Relaxed structures: Fm-3m Ar(111) on Fm-3m Li2O(111)

7 cells of Ar(111) on 9 of Li2O(111), with [3-1-2] along [10-1]; the film is strained by +0.0% and +0.0% in the plane and +0.2% along its normal. The learned potential PET-MAD placed the film on the substrate, for up to three pairs of terminations. DFT then relaxed up to 6 Å on each side of the interface, with the rest of the substrate held and the rest of the film rigid, and the same atoms of each slab alone.

The interface (Ar49Li126O63), relaxed in r2SCAN+rVV10:
238
Lattice="9.6832 0 0 -4.8416 8.3859 0 0 0 51.84" pbc="T T F"
Li 0.002 1.861 6.722
Li 3.23 1.861 6.722
Li 6.457 1.861 6.722
Li -1.612 4.657 6.722
Li 1.616 4.657 6.722
Li 4.844 4.657 6.722
Li -3.226 7.452 6.722
Li 0.002 7.452 6.722
Li 3.23 7.452 6.722
O -1.611 2.794 7.349
O 1.616 2.794 7.349
O 4.844 2.794 7.349
O -3.225 5.589 7.349
O 0.002 5.589 7.349
O 3.23 5.589 7.349
O -4.839 8.385 7.349
O -1.611 8.385 7.349
O 1.616 8.385 7.349
Li 1.618 0.932 8.008
Li 4.846 0.932 8.008
Li 8.074 0.932 8.008
Li 0.004 3.727 8.008
Li 3.232 3.727 8.008
Li 6.46 3.727 8.008
Li -1.61 6.522 8.008
Li 1.618 6.522 8.008
Li 4.846 6.522 8.008
Li 1.614 2.793 9.32
Li 4.842 2.793 9.32
Li 8.07 2.793 9.32
Li 0 5.588 9.32
Li 3.228 5.588 9.32
Li 6.456 5.588 9.32
Li -1.613 8.383 9.32
Li 1.614 8.383 9.32
Li 4.842 8.383 9.32
O 1.619 0.931 9.977
O 4.846 0.931 9.977
O 8.074 0.931 9.977
O 0.005 3.727 9.977
O 3.232 3.727 9.977
O 6.46 3.727 9.977
O -1.609 6.522 9.977
O 1.619 6.522 9.977
O 4.846 6.522 9.977
Li 0.001 1.862 10.624
Li 3.229 1.862 10.624
Li 6.456 1.862 10.624
Li -1.613 4.657 10.624
Li 1.615 4.657 10.624
Li 4.843 4.657 10.624
Li -3.227 7.452 10.624
Li 0.001 7.452 10.624
Li 3.229 7.452 10.624
Li 1.614 0.932 11.929
Li 4.842 0.932 11.929
Li 8.069 0.932 11.929
Li 0 3.727 11.929
Li 3.228 3.727 11.929
Li 6.455 3.727 11.929
Li -1.614 6.522 11.929
Li 1.614 6.522 11.929
Li 4.842 6.522 11.929
O 0 1.863 12.588
O 3.228 1.863 12.588
O 6.455 1.863 12.588
O -1.614 4.659 12.588
O 1.614 4.659 12.588
O 4.842 4.659 12.588
O -3.228 7.454 12.588
O 0 7.454 12.588
O 3.228 7.454 12.588
Li 0 0 13.247
Li 3.228 0 13.247
Li 6.455 0 13.247
Li -1.614 2.795 13.247
Li 1.614 2.795 13.247
Li 4.842 2.795 13.247
Li -3.228 5.591 13.247
Li 0 5.591 13.247
Li 3.228 5.591 13.247
Li 0 1.863 14.564
Li 3.228 1.863 14.564
Li 6.455 1.863 14.564
Li -1.614 4.659 14.564
Li 1.614 4.659 14.564
Li 4.842 4.659 14.564
Li -3.228 7.454 14.564
Li 0 7.454 14.564
Li 3.228 7.454 14.564
O 0 0 15.223
O 3.228 0 15.223
O 6.455 0 15.223
O -1.614 2.795 15.223
O 1.614 2.795 15.223
O 4.842 2.795 15.223
O -3.228 5.591 15.223
O 0 5.591 15.223
O 3.228 5.591 15.223
Li 1.614 0.932 15.882
Li 4.842 0.932 15.882
Li 8.069 0.932 15.882
Li 0 3.727 15.882
Li 3.228 3.727 15.882
Li 6.455 3.727 15.882
Li -1.614 6.522 15.882
Li 1.614 6.522 15.882
Li 4.842 6.522 15.882
Li 0 0 17.2
Li 3.228 0 17.2
Li 6.455 0 17.2
Li -1.614 2.795 17.2
Li 1.614 2.795 17.2
Li 4.842 2.795 17.2
Li -3.228 5.591 17.2
Li 0 5.591 17.2
Li 3.228 5.591 17.2
O 1.614 0.932 17.859
O 4.842 0.932 17.859
O 8.069 0.932 17.859
O 0 3.727 17.859
O 3.228 3.727 17.859
O 6.455 3.727 17.859
O -1.614 6.522 17.859
O 1.614 6.522 17.859
O 4.842 6.522 17.859
Li 0 1.863 18.518
Li 3.228 1.863 18.518
Li 6.455 1.863 18.518
Li -1.614 4.659 18.518
Li 1.614 4.659 18.518
Li 4.842 4.659 18.518
Li -3.228 7.454 18.518
Li 0 7.454 18.518
Li 3.228 7.454 18.518
Li 1.614 0.932 19.833
Li 4.841 0.932 19.833
Li 8.069 0.932 19.833
Li 0 3.727 19.833
Li 3.228 3.727 19.833
Li 6.455 3.727 19.833
Li -1.614 6.522 19.833
Li 1.614 6.523 19.833
Li 4.841 6.523 19.833
O 0 1.864 20.49
O 3.228 1.863 20.491
O 6.455 1.864 20.491
O -1.614 4.659 20.491
O 1.613 4.659 20.491
O 4.841 4.659 20.491
O -3.228 7.454 20.49
O 0 7.454 20.491
O 3.227 7.455 20.49
Li 0 0 21.149
Li 3.228 -0.001 21.149
Li 6.454 0.001 21.149
Li -1.614 2.796 21.149
Li 1.615 2.796 21.149
Li 4.841 2.796 21.149
Li 0 5.591 21.149
Li 3.227 5.591 21.149
Li 6.455 5.59 21.149
Li 0.001 1.865 22.468
Li 3.228 1.863 22.469
Li 6.455 1.865 22.469
Li -1.614 4.659 22.47
Li 1.613 4.659 22.47
Li 4.841 4.659 22.469
Li -3.227 7.453 22.468
Li -0.001 7.454 22.47
Li 3.226 7.455 22.468
O 0 0 23.131
O 6.455 0.003 23.132
O -1.613 2.796 23.132
O 1.616 2.794 23.133
O 4.841 2.796 23.136
O -0.001 5.591 23.135
O 3.226 5.592 23.132
O 6.453 5.59 23.133
O -1.614 8.384 23.132
Li 1.614 0.931 23.753
Li 4.841 0.932 23.756
Li 8.07 0.933 23.753
Li 0 3.727 23.758
Li 3.227 3.727 23.756
Li 6.455 3.727 23.756
Li -1.615 6.522 23.759
Li 1.613 6.523 23.757
Li 4.84 6.523 23.753
Ar 3.416 1.27 26.601
Ar 6.86 2.325 26.628
Ar 0.587 3.585 26.64
Ar 4.207 4.79 26.603
Ar 1.397 7.113 26.618
Ar -2.046 6.07 26.66
Ar 4.827 8.38 26.777
Ar -0.015 8.384 29.718
Ar 8.268 1.213 29.819
Ar 2.044 2.391 29.769
Ar 5.518 3.591 29.77
Ar -0.702 4.803 29.79
Ar 2.77 5.992 29.765
Ar -3.463 7.18 29.835
Ar 2.751 0.405 32.782
Ar 6.21 1.603 32.782
Ar -0.015 2.801 32.782
Ar 3.443 3.999 32.782
Ar -2.782 5.197 32.782
Ar 0.677 6.395 32.782
Ar 4.135 7.593 32.782
Ar 0.676 0.804 35.778
Ar 4.135 2.002 35.778
Ar 7.593 3.2 35.778
Ar 1.368 4.398 35.778
Ar 4.826 5.596 35.778
Ar -1.398 6.794 35.778
Ar 2.06 7.992 35.778
Ar 4.826 0.006 38.774
Ar 8.285 1.204 38.774
Ar 2.06 2.402 38.774
Ar 5.518 3.6 38.774
Ar -0.707 4.798 38.774
Ar 2.751 5.996 38.774
Ar -3.474 7.194 38.774
Ar 2.763 0.354 41.913
Ar 6.221 1.552 41.913
Ar -0.004 2.75 41.913
Ar 3.454 3.948 41.913
Ar -2.771 5.146 41.913
Ar 0.687 6.344 41.913
Ar 4.146 7.542 41.913
Ar 0.683 0.765 45.001
Ar 4.141 1.963 45.001
Ar 7.599 3.161 45.001
Ar 1.375 4.359 45.001
Ar 4.833 5.557 45.001
Ar -1.392 6.755 45.001
Ar 2.066 7.953 45.001

The strained slab of Fm-3m Ar(111) alone (Ar49), relaxed in r2SCAN+rVV10:
49
Lattice="9.6832 0 0 -4.8416 8.3859 0 0 0 32" pbc="T T F"
Ar 2.653 0.349 6.809
Ar 6.113 1.551 6.805
Ar -0.109 2.756 6.843
Ar 3.364 3.953 6.791
Ar -2.882 5.164 6.838
Ar 0.58 6.328 6.792
Ar 4.029 7.538 6.83
Ar 8.174 1.165 9.886
Ar 1.966 2.333 9.886
Ar 5.399 3.551 9.894
Ar -0.809 4.745 9.896
Ar 2.635 5.954 9.874
Ar -3.574 7.144 9.888
Ar -0.132 8.33 9.882
Ar 2.752 0.444 12.989
Ar 6.211 1.642 12.989
Ar -0.014 2.84 12.989
Ar 3.444 4.038 12.989
Ar -2.781 5.236 12.989
Ar 0.677 6.434 12.989
Ar 4.136 7.632 12.989
Ar 0.677 0.843 15.985
Ar 4.136 2.041 15.985
Ar 7.594 3.239 15.985
Ar 1.369 4.437 15.985
Ar 4.827 5.635 15.985
Ar -1.398 6.833 15.985
Ar 2.061 8.031 15.985
Ar 4.827 0.045 18.981
Ar 8.286 1.243 18.981
Ar 2.061 2.441 18.981
Ar 5.519 3.639 18.981
Ar -0.706 4.837 18.981
Ar 2.752 6.035 18.981
Ar -3.473 7.233 18.981
Ar 2.763 0.393 22.12
Ar 6.222 1.591 22.12
Ar -0.003 2.789 22.12
Ar 3.455 3.987 22.12
Ar -2.77 5.185 22.12
Ar 0.688 6.383 22.12
Ar 4.147 7.581 22.12
Ar 0.684 0.804 25.209
Ar 4.142 2.002 25.209
Ar 7.6 3.2 25.209
Ar 1.375 4.398 25.209
Ar 4.834 5.596 25.209
Ar -1.391 6.794 25.209
Ar 2.067 7.992 25.209
